Relaxed structures: amorphous Ge0.7Zr0.3O2 on 4H-SiC

The learned potential PET-MAD made the insulator by melting and quenching. DFT then relaxed each cell, the stacks only partly.

A periodic stack with two interfaces, and hydrogen caps where the channel is cut (C120Ge24H24O80Si120Zr10), relaxed in r2SCAN:
378
Lattice="9.2284 5.328 0 -9.2284 5.328 0 0 0 46.1786" pbc="T T T"
Si -3.113 5.342 0.01
Si 6.116 5.32 0.032
Si -0.003 5.378 0.013
Si -1.542 7.994 0.007
Si -6.205 5.364 0.069
C -3.098 1.792 0.581
C -0.017 1.789 0.591
C 3.038 1.819 0.6
C -1.549 4.452 0.581
C 1.529 4.481 0.628
C -3.101 7.121 0.593
C 3.05 7.115 0.573
C 1.491 9.782 0.62
C 4.585 4.447 0.656
C 7.653 4.433 0.653
C -4.644 4.46 0.682
C -0.018 7.125 0.664
Si -3.078 1.782 2.488
Si -0.001 1.781 2.482
Si 3.068 1.792 2.493
Si -4.618 4.444 2.529
Si -1.538 4.442 2.489
Si 4.607 4.441 2.517
Si 7.685 4.439 2.515
Si 1.539 4.45 2.502
Si -3.082 7.112 2.495
Si -0.001 7.111 2.522
Si 3.07 7.106 2.487
Si 1.526 9.771 2.503
C -1.538 0.888 3.142
C 1.538 0.888 3.142
C -6.152 3.552 3.142
C -3.076 3.552 3.142
C 0 3.552 3.142
C 3.076 3.552 3.142
C 6.152 3.552 3.142
C -4.614 6.216 3.142
C -1.538 6.216 3.142
C 1.538 6.216 3.142
C 4.614 6.216 3.142
C 0 8.88 3.142
Si -1.538 0.888 5.036
Si 1.538 0.888 5.036
Si -6.152 3.552 5.036
Si -3.076 3.552 5.036
Si 0 3.552 5.036
Si 3.076 3.552 5.036
Si 6.152 3.552 5.036
Si -4.614 6.216 5.036
Si -1.538 6.216 5.036
Si 1.538 6.216 5.036
Si 4.614 6.216 5.036
Si 0 8.88 5.036
C -3.076 1.776 5.666
C 0 1.776 5.666
C 3.076 1.776 5.666
C -7.69 4.44 5.666
C -4.614 4.44 5.666
C -1.538 4.44 5.666
C 1.538 4.44 5.666
C 4.614 4.44 5.666
C 7.69 4.44 5.666
C -3.076 7.104 5.666
C 0 7.104 5.666
C 3.076 7.104 5.666
Si -3.076 1.776 7.554
Si 0 1.776 7.554
Si 3.076 1.776 7.554
Si -7.69 4.44 7.554
Si -4.614 4.44 7.554
Si -1.538 4.44 7.554
Si 1.538 4.44 7.554
Si 4.614 4.44 7.554
Si 7.69 4.44 7.554
Si -3.076 7.104 7.554
Si 0 7.104 7.554
Si 3.076 7.104 7.554
C 0 0 8.178
C -4.614 2.664 8.178
C -1.538 2.664 8.178
C 1.538 2.664 8.178
C 4.614 2.664 8.178
C -6.152 5.328 8.178
C -3.076 5.328 8.178
C 0 5.328 8.178
C 3.076 5.328 8.178
C 6.152 5.328 8.178
C -1.538 7.992 8.178
C 1.538 7.992 8.178
Si 0 0 10.071
Si -4.614 2.664 10.071
Si -1.538 2.664 10.071
Si 1.538 2.664 10.071
Si 4.614 2.664 10.071
Si -6.152 5.328 10.071
Si -3.076 5.328 10.071
Si 0 5.328 10.071
Si 3.076 5.328 10.071
Si 6.152 5.328 10.071
Si -1.538 7.992 10.071
Si 1.538 7.992 10.071
C -3.076 1.776 10.702
C 0 1.776 10.702
C 3.076 1.776 10.702
C -7.69 4.44 10.702
C -4.614 4.44 10.702
C -1.538 4.44 10.702
C 1.538 4.44 10.702
C 4.614 4.44 10.702
C 7.69 4.44 10.702
C -3.076 7.104 10.702
C 0 7.104 10.702
C 3.076 7.104 10.702
H -3.076 1.776 11.772
H 0 1.776 11.772
H 3.076 1.776 11.772
H -7.69 4.44 11.772
H -4.614 4.44 11.772
H -1.538 4.44 11.772
H 1.538 4.44 11.772
H 4.614 4.44 11.772
H 7.69 4.44 11.772
H -3.076 7.104 11.772
H 0 7.104 11.772
H 3.076 7.104 11.772
H -3.076 1.776 15.632
H 0 1.776 15.632
H 3.076 1.776 15.632
H -7.69 4.44 15.632
H -4.614 4.44 15.632
H -1.538 4.44 15.632
H 1.538 4.44 15.632
H 4.614 4.44 15.632
H 7.69 4.44 15.632
H -3.076 7.104 15.632
H 0 7.104 15.632
H 3.076 7.104 15.632
C -3.076 1.776 16.702
C 0 1.776 16.702
C 3.076 1.776 16.702
C -7.69 4.44 16.702
C -4.614 4.44 16.702
C -1.538 4.44 16.702
C 1.538 4.44 16.702
C 4.614 4.44 16.702
C 7.69 4.44 16.702
C -3.076 7.104 16.702
C 0 7.104 16.702
C 3.076 7.104 16.702
Si 0 0 17.333
Si -4.614 2.664 17.333
Si -1.538 2.664 17.333
Si 1.538 2.664 17.333
Si 4.614 2.664 17.333
Si -6.152 5.328 17.333
Si -3.076 5.328 17.333
Si 0 5.328 17.333
Si 3.076 5.328 17.333
Si 6.152 5.328 17.333
Si -1.538 7.992 17.333
Si 1.538 7.992 17.333
C 0 0 19.227
C -4.614 2.664 19.227
C -1.538 2.664 19.227
C 1.538 2.664 19.227
C 4.614 2.664 19.227
C -6.152 5.328 19.227
C -3.076 5.328 19.227
C 0 5.328 19.227
C 3.076 5.328 19.227
C 6.152 5.328 19.227
C -1.538 7.992 19.227
C 1.538 7.992 19.227
Si -3.076 1.776 19.85
Si 0 1.776 19.85
Si 3.076 1.776 19.85
Si -7.69 4.44 19.85
Si -4.614 4.44 19.85
Si -1.538 4.44 19.85
Si 1.538 4.44 19.85
Si 4.614 4.44 19.85
Si 7.69 4.44 19.85
Si -3.076 7.104 19.85
Si 0 7.104 19.85
Si 3.076 7.104 19.85
C -3.076 1.776 21.738
C 0 1.776 21.738
C 3.076 1.776 21.738
C -7.69 4.44 21.738
C -4.614 4.44 21.738
C -1.538 4.44 21.738
C 1.538 4.44 21.738
C 4.614 4.44 21.738
C 7.69 4.44 21.738
C -3.076 7.104 21.738
C 0 7.104 21.738
C 3.076 7.104 21.738
Si -1.538 0.888 22.369
Si 1.538 0.888 22.369
Si -6.152 3.552 22.369
Si -3.076 3.552 22.369
Si 0 3.552 22.369
Si 3.076 3.552 22.369
Si 6.152 3.552 22.369
Si -4.614 6.216 22.369
Si -1.538 6.216 22.369
Si 1.538 6.216 22.369
Si 4.614 6.216 22.369
Si 0 8.88 22.369
C -1.538 0.888 24.262
C 1.538 0.888 24.262
C -6.152 3.552 24.262
C -3.076 3.552 24.262
C 0 3.552 24.262
C 3.076 3.552 24.262
C 6.152 3.552 24.262
C -4.614 6.216 24.262
C -1.538 6.216 24.262
C 1.538 6.216 24.262
C 4.614 6.216 24.262
C 0 8.88 24.262
Si -0.007 1.78 24.938
Si -7.679 4.444 24.918
Si -4.611 4.433 24.895
Si -1.532 4.442 24.905
Si 1.541 4.438 24.878
Si 4.62 4.438 24.9
Si 7.694 4.443 24.895
Si -6.148 7.104 24.92
Si -3.072 7.11 24.883
Si 0.006 7.107 24.906
Si 3.078 7.103 24.901
Si 6.159 7.096 24.935
C 1.555 4.405 26.718
C -3.053 7.098 26.74
C -1.502 9.742 26.747
C -7.636 4.432 26.806
C -4.576 4.388 26.751
C -1.509 4.438 26.786
C 4.639 4.409 26.773
C 6.18 7.048 26.846
C -6.129 7.081 26.828
C 0.035 7.092 26.796
C 3.09 7.064 26.775
C -0.01 1.768 26.865
Si 1.552 2.663 27.442
Si -3.057 5.332 27.365
Si 0.054 5.316 27.408
Si 3.095 5.283 27.381
Si -4.574 7.977 27.424
Si -1.513 7.98 27.391
Si 1.588 7.981 27.437
Si 0.02 10.629 27.447
Si -1.567 2.7 27.517
Si 6.188 5.247 27.484
Si -6.066 5.303 27.465
Si 4.628 7.944 27.453
O 3.035 5.096 28.989
O 0.246 5.271 29.026
O -3.084 5.386 28.972
O 4.544 7.835 29.046
O -1.503 8.022 29.03
O 0.026 10.44 29.045
O 1.549 2.804 29.07
O -1.711 2.877 29.125
O 6.211 4.923 29.066
O -5.81 5.258 29.08
O -4.423 7.869 29.072
O 1.615 8.025 29.074
Ge 1.616 4.422 29.798
Ge -3.087 8.748 30.14
Ge -4.398 5.951 30.151
Zr 0.144 8.894 30.303
Ge -2.346 3.611 30.612
Zr 3.403 8.278 30.686
O -4.027 4.226 30.951
O -3.132 7.005 30.99
O -7.396 4.307 31.216
O 2.845 6.537 31.168
O -1.405 4.882 31.293
O -5.641 6.604 31.294
O -1.575 8.941 31.343
O 0.559 1.324 31.543
O 5.293 4.254 31.482
O 1.49 4.36 31.506
O -2.101 2.222 31.685
O 0.36 7.137 31.669
Ge -7.117 5.961 31.895
Zr -1.538 6.575 32.259
Ge 1.624 5.946 32.383
Ge -0.765 1.667 32.67
Ge 6.434 4.481 32.814
O 3.521 8.407 32.836
O 7.906 5.455 33.348
O 0.109 5.487 33.557
O -6.892 5.606 33.603
O -2.841 5.729 33.718
O 2.619 6.009 33.812
O -2.24 8.307 33.753
O 0.042 2.601 33.899
O 5.314 5.251 33.915
Ge 2.402 9.2 33.907
O -3.293 2.748 34.132
O 0.76 8.653 34.168
Zr 4.343 6.82 34.596
Ge 0.199 4.142 34.721
Ge -2.819 4.248 34.728
Ge -3.64 7.036 34.984
Zr -0.853 8.873 35.324
O 3.201 8.675 35.39
O -1.313 4.284 35.612
O -3.953 5.046 35.842
O 1.48 4.044 35.912
O -1.944 7.064 35.983
O 5.173 6.591 36.401
O 0.735 10.205 36.577
O 2.468 6.563 36.695
O 7.364 4.477 36.773
O 0.106 7.84 36.919
Zr 2.073 8.548 37.095
Ge 1.732 5.116 37.321
Ge -4.139 4.577 37.546
Ge -1.04 6.601 37.471
Ge 8.65 5.244 37.711
Ge 6.159 6.847 37.788
O -1.294 1.482 37.923
O -3.081 3.284 37.945
O -5.806 4.525 37.9
O 0.04 5.311 37.931
O -3.177 5.986 38.121
O 2.735 4.53 38.649
O 5.484 5.829 39.057
O 1.919 7.767 39.119
O -1.34 7.362 39.153
O -0.101 9.927 39.287
Ge -3.018 6.913 39.619
O -4.1 8.183 39.857
O -4.653 3.496 40.031
Zr 4.194 4.712 40.024
Zr 0.304 8.386 40.383
Ge 3.126 7.918 40.469
O -2.738 5.687 40.83
O 3.543 6.353 41.013
Ge -3.732 4.328 41.243
O 1.951 8.781 41.427
O -0.082 3.488 42.11
O -1.314 0.951 42.155
O -2.925 3.199 42.246
O 3.11 3.978 42.193
O 5.652 4.415 42.248
O -0.64 8.498 42.233
O -4.986 4.943 42.283
O 0.687 6.297 42.256
Ge -1.384 2.569 42.742
Zr 1.325 4.447 43.05
Zr 7.528 4.682 43.178
Ge 4.388 4.224 43.449
Ge 0.048 7.29 43.555
Ge -4.764 4.56 43.932
O -1.546 2.662 44.488
O 4.578 2.799 44.497
O -4.722 2.898 44.535
O 1.416 2.996 44.516
O 3.181 5.226 44.477
O -1.417 7.942 44.523
O 1.363 8.002 44.513
O 6.02 5.159 44.589
O -6.16 5.33 44.627
O -3.279 5.294 44.559
O 8.923 5.251 44.555
O 0.083 5.564 44.552
Si -1.546 2.673 46.102
Si 1.493 2.732 46.103
Si 4.583 2.699 46.133
Si 3.082 5.334 46.146
Si 9.165 5.338 46.14
Si 1.493 8.019 46.143
Si -4.648 2.706 46.167

A periodic stack with two interfaces, and hydrogen caps where the channel is cut (C120Ge24H24O80Si120Zr10), relaxed in r2SCAN:
378
Lattice="9.2284 5.328 0 -9.2284 5.328 0 0 0 45.0988" pbc="T T T"
Si 0 0.006 0.048
Si -3.1 5.322 0.02
Si 1.554 8.016 0.047
Si -6.124 5.339 0.127
Si -0.034 5.331 0.054
Si 4.591 8.002 0.089
C -3.08 1.793 0.615
C -0.011 1.797 0.584
C 3.088 1.806 0.607
C -1.566 4.444 0.64
C 1.536 4.436 0.573
C 4.604 4.468 0.553
C -3.08 7.118 0.561
C 0.003 7.128 0.62
C -1.53 9.761 0.641
C -4.603 4.447 0.699
C -7.683 4.457 0.659
C 3.064 7.111 0.672
Si -3.073 1.779 2.507
Si -0.004 1.783 2.494
Si 3.079 1.787 2.509
Si -7.691 4.44 2.539
Si -1.548 4.436 2.517
Si 1.54 4.433 2.497
Si 4.61 4.444 2.484
Si -3.076 7.107 2.49
Si -0.002 7.112 2.514
Si 3.074 7.1 2.54
Si -1.536 9.762 2.518
Si -4.606 4.44 2.556
C -1.538 0.888 3.142
C 1.538 0.888 3.142
C -6.152 3.552 3.142
C -3.076 3.552 3.142
C 0 3.552 3.142
C 3.076 3.552 3.142
C 6.152 3.552 3.142
C -4.614 6.216 3.142
C -1.538 6.216 3.142
C 1.538 6.216 3.142
C 4.614 6.216 3.142
C 0 8.88 3.142
Si -1.538 0.888 5.036
Si 1.538 0.888 5.036
Si -6.152 3.552 5.036
Si -3.076 3.552 5.036
Si 0 3.552 5.036
Si 3.076 3.552 5.036
Si 6.152 3.552 5.036
Si -4.614 6.216 5.036
Si -1.538 6.216 5.036
Si 1.538 6.216 5.036
Si 4.614 6.216 5.036
Si 0 8.88 5.036
C -3.076 1.776 5.666
C 0 1.776 5.666
C 3.076 1.776 5.666
C -7.69 4.44 5.666
C -4.614 4.44 5.666
C -1.538 4.44 5.666
C 1.538 4.44 5.666
C 4.614 4.44 5.666
C 7.69 4.44 5.666
C -3.076 7.104 5.666
C 0 7.104 5.666
C 3.076 7.104 5.666
Si -3.076 1.776 7.554
Si 0 1.776 7.554
Si 3.076 1.776 7.554
Si -7.69 4.44 7.554
Si -4.614 4.44 7.554
Si -1.538 4.44 7.554
Si 1.538 4.44 7.554
Si 4.614 4.44 7.554
Si 7.69 4.44 7.554
Si -3.076 7.104 7.554
Si 0 7.104 7.554
Si 3.076 7.104 7.554
C 0 0 8.178
C -4.614 2.664 8.178
C -1.538 2.664 8.178
C 1.538 2.664 8.178
C 4.614 2.664 8.178
C -6.152 5.328 8.178
C -3.076 5.328 8.178
C 0 5.328 8.178
C 3.076 5.328 8.178
C 6.152 5.328 8.178
C -1.538 7.992 8.178
C 1.538 7.992 8.178
Si 0 0 10.071
Si -4.614 2.664 10.071
Si -1.538 2.664 10.071
Si 1.538 2.664 10.071
Si 4.614 2.664 10.071
Si -6.152 5.328 10.071
Si -3.076 5.328 10.071
Si 0 5.328 10.071
Si 3.076 5.328 10.071
Si 6.152 5.328 10.071
Si -1.538 7.992 10.071
Si 1.538 7.992 10.071
C -3.076 1.776 10.702
C 0 1.776 10.702
C 3.076 1.776 10.702
C -7.69 4.44 10.702
C -4.614 4.44 10.702
C -1.538 4.44 10.702
C 1.538 4.44 10.702
C 4.614 4.44 10.702
C 7.69 4.44 10.702
C -3.076 7.104 10.702
C 0 7.104 10.702
C 3.076 7.104 10.702
H -3.076 1.776 11.772
H 0 1.776 11.772
H 3.076 1.776 11.772
H -7.69 4.44 11.772
H -4.614 4.44 11.772
H -1.538 4.44 11.772
H 1.538 4.44 11.772
H 4.614 4.44 11.772
H 7.69 4.44 11.772
H -3.076 7.104 11.772
H 0 7.104 11.772
H 3.076 7.104 11.772
H -3.076 1.776 15.632
H 0 1.776 15.632
H 3.076 1.776 15.632
H -7.69 4.44 15.632
H -4.614 4.44 15.632
H -1.538 4.44 15.632
H 1.538 4.44 15.632
H 4.614 4.44 15.632
H 7.69 4.44 15.632
H -3.076 7.104 15.632
H 0 7.104 15.632
H 3.076 7.104 15.632
C -3.076 1.776 16.702
C 0 1.776 16.702
C 3.076 1.776 16.702
C -7.69 4.44 16.702
C -4.614 4.44 16.702
C -1.538 4.44 16.702
C 1.538 4.44 16.702
C 4.614 4.44 16.702
C 7.69 4.44 16.702
C -3.076 7.104 16.702
C 0 7.104 16.702
C 3.076 7.104 16.702
Si 0 0 17.333
Si -4.614 2.664 17.333
Si -1.538 2.664 17.333
Si 1.538 2.664 17.333
Si 4.614 2.664 17.333
Si -6.152 5.328 17.333
Si -3.076 5.328 17.333
Si 0 5.328 17.333
Si 3.076 5.328 17.333
Si 6.152 5.328 17.333
Si -1.538 7.992 17.333
Si 1.538 7.992 17.333
C 0 0 19.227
C -4.614 2.664 19.227
C -1.538 2.664 19.227
C 1.538 2.664 19.227
C 4.614 2.664 19.227
C -6.152 5.328 19.227
C -3.076 5.328 19.227
C 0 5.328 19.227
C 3.076 5.328 19.227
C 6.152 5.328 19.227
C -1.538 7.992 19.227
C 1.538 7.992 19.227
Si -3.076 1.776 19.85
Si 0 1.776 19.85
Si 3.076 1.776 19.85
Si -7.69 4.44 19.85
Si -4.614 4.44 19.85
Si -1.538 4.44 19.85
Si 1.538 4.44 19.85
Si 4.614 4.44 19.85
Si 7.69 4.44 19.85
Si -3.076 7.104 19.85
Si 0 7.104 19.85
Si 3.076 7.104 19.85
C -3.076 1.776 21.738
C 0 1.776 21.738
C 3.076 1.776 21.738
C -7.69 4.44 21.738
C -4.614 4.44 21.738
C -1.538 4.44 21.738
C 1.538 4.44 21.738
C 4.614 4.44 21.738
C 7.69 4.44 21.738
C -3.076 7.104 21.738
C 0 7.104 21.738
C 3.076 7.104 21.738
Si -1.538 0.888 22.368
Si 1.538 0.888 22.368
Si -6.152 3.552 22.368
Si -3.076 3.552 22.368
Si 0 3.552 22.368
Si 3.076 3.552 22.368
Si 6.152 3.552 22.368
Si -4.614 6.216 22.368
Si -1.538 6.216 22.368
Si 1.538 6.216 22.368
Si 4.614 6.216 22.368
Si 0 8.88 22.368
C -1.538 0.888 24.262
C 1.538 0.888 24.262
C -6.152 3.552 24.262
C -3.076 3.552 24.262
C 0 3.552 24.262
C 3.076 3.552 24.262
C 6.152 3.552 24.262
C -4.614 6.216 24.262
C -1.538 6.216 24.262
C 1.538 6.216 24.262
C 4.614 6.216 24.262
C 0 8.88 24.262
Si -0.002 1.773 24.906
Si 3.074 1.776 24.883
Si -4.612 4.436 24.856
Si -1.531 4.433 24.91
Si 1.536 4.436 24.885
Si 4.612 4.437 24.891
Si -3.076 7.106 24.876
Si -0.003 7.103 24.933
Si 3.079 7.104 24.915
Si 6.152 7.1 24.89
Si -1.536 9.757 24.921
Si 1.541 9.762 24.873
C -4.604 4.433 26.719
C 1.54 4.425 26.744
C -3.089 7.091 26.737
C 1.559 9.748 26.735
C 0 1.755 26.8
C -1.527 4.418 26.825
C 4.609 4.425 26.773
C -6.155 7.094 26.776
C 3.088 7.107 26.847
C 6.148 7.086 26.758
C -1.531 9.73 26.842
C -0.006 7.091 26.877
Si -6.132 5.315 27.299
Si -3.078 5.321 27.316
Si -4.575 2.686 27.387
Si 1.535 2.651 27.396
Si 3.074 5.304 27.399
Si 6.145 5.307 27.396
Si -4.617 7.982 27.386
Si 0.033 10.627 27.401
Si -1.548 2.616 27.462
Si 0.024 5.29 27.456
Si -1.594 7.933 27.499
Si 1.54 8.002 27.458
O 1.588 2.747 29.04
O -4.374 2.909 29.04
O -8.955 5.221 29.008
O -6.07 5.187 28.991
O 2.959 5.232 29.031
O 6.088 5.345 29.014
O -3.244 5.395 28.97
O -4.603 7.946 29.024
O -1.66 2.474 29.066
O 0.183 5.165 29.095
O -1.843 7.716 29.125
O 1.572 8.184 29.113
Ge 1.62 4.355 29.77
Ge -7.55 4.481 29.831
Ge -3.354 7.21 30.004
Ge -4.437 4.466 30.09
Zr 6.242 6.823 30.283
O -5.936 3.782 31.001
O -4.248 5.992 31.047
O -3.144 3.627 31.235
O 4.433 6.501 31.203
O -7.976 5.292 31.316
O 1.663 4.417 31.465
O -3.023 8.183 31.511
O 7.45 6.287 31.783
Ge 3.287 7.54 31.895
O 1.612 7.217 32.339
O 3.143 2.326 32.501
Ge -7.141 6.271 32.47
O 0.704 2.11 32.691
O -1.686 5.911 32.743
Ge -2.637 4.338 32.751
Ge -2.646 7.453 33.01
Ge -0.949 1.681 33.074
Ge 2.016 3.643 33.094
O 3.951 7.99 33.462
Zr 0.348 6.463 33.599
O -1.126 8.337 33.554
O -1.754 3.132 33.657
O 0.655 4.632 33.731
O 3.24 4.871 33.658
O -3.87 4.989 33.787
O -6.795 5.166 33.775
O 6.035 5.004 34.049
Ge -5.389 4.24 34.172
O -0.631 0.54 34.407
O -3.539 7.446 34.514
Ge 7.63 4.448 34.552
Ge 4.459 4.979 34.833
O 1.943 2.654 34.908
O 1.076 6.886 35.571
O -0.949 5.273 35.71
O 4.179 6.525 35.698
O -5.578 3.923 35.866
O -1.758 9.001 36.11
O 4.546 3.873 36.21
Ge -3.3 8.121 36.153
O -3.133 3.386 36.363
Ge 1.381 2.866 36.474
O 1.046 9.664 36.483
Zr 2.295 8.134 36.709
Ge -1.657 4.102 36.836
O -0.524 2.618 36.928
Ge 0.313 5.815 36.933
Ge 5.269 7.234 36.856
O 1.472 4.487 37.142
O 6.527 6.098 37.282
O 1.992 1.618 37.586
O -3.196 7.188 37.573
Ge -7.911 5.357 37.858
O -1.13 5.198 38.142
O 0.921 7.029 38.098
O 4.011 7.558 38.055
Ge -1.363 1.472 38.188
O -0.245 0.24 38.64
O -4.01 4.801 38.834
O 2.171 9.375 38.797
O -2.08 2.632 39.218
Zr -2.817 6.298 39.331
Zr -5.008 3.465 39.736
Zr 0.78 7.828 39.995
O -1.178 7.453 40.283
O -4.035 6.979 40.799
O 1.775 1.471 40.904
O -2.031 5.044 40.89
O 2.825 7.441 40.851
O 5.96 4.181 41.119
O -1.211 0.997 41.206
O 0.211 3.75 41.194
O 3.166 3.831 41.248
O 0.438 9.412 41.17
O -3.734 3.231 41.344
O -5.752 4.646 41.324
Zr -1.643 2.918 41.355
O 0.778 6.422 41.508
Ge 4.724 3.099 41.643
Ge 1.674 3.039 41.677
Zr 7.616 4.661 42.079
Zr -7.565 5.337 42.142
Zr -1.196 6.268 42.131
Ge 2.283 6.806 42.408
Ge -4.558 4.269 42.624
O 1.611 2.455 43.387
O 4.622 2.708 43.369
O -1.619 2.787 43.4
O -3.232 5.253 43.418
O 2.953 5.544 43.408
O -1.525 8.003 43.369
O 6.391 5.335 43.5
O 1.656 8.079 43.478
O 0.074 10.576 43.51
O -4.823 2.788 43.562
O -5.992 5.257 43.586
O -0.181 5.362 43.553
Si -1.562 2.69 45.016
Si 1.54 2.652 45.041
Si 4.617 2.696 45.005
Si 3.054 5.377 45.078
Si 6.183 5.352 45.092
Si -1.532 8.008 45.053
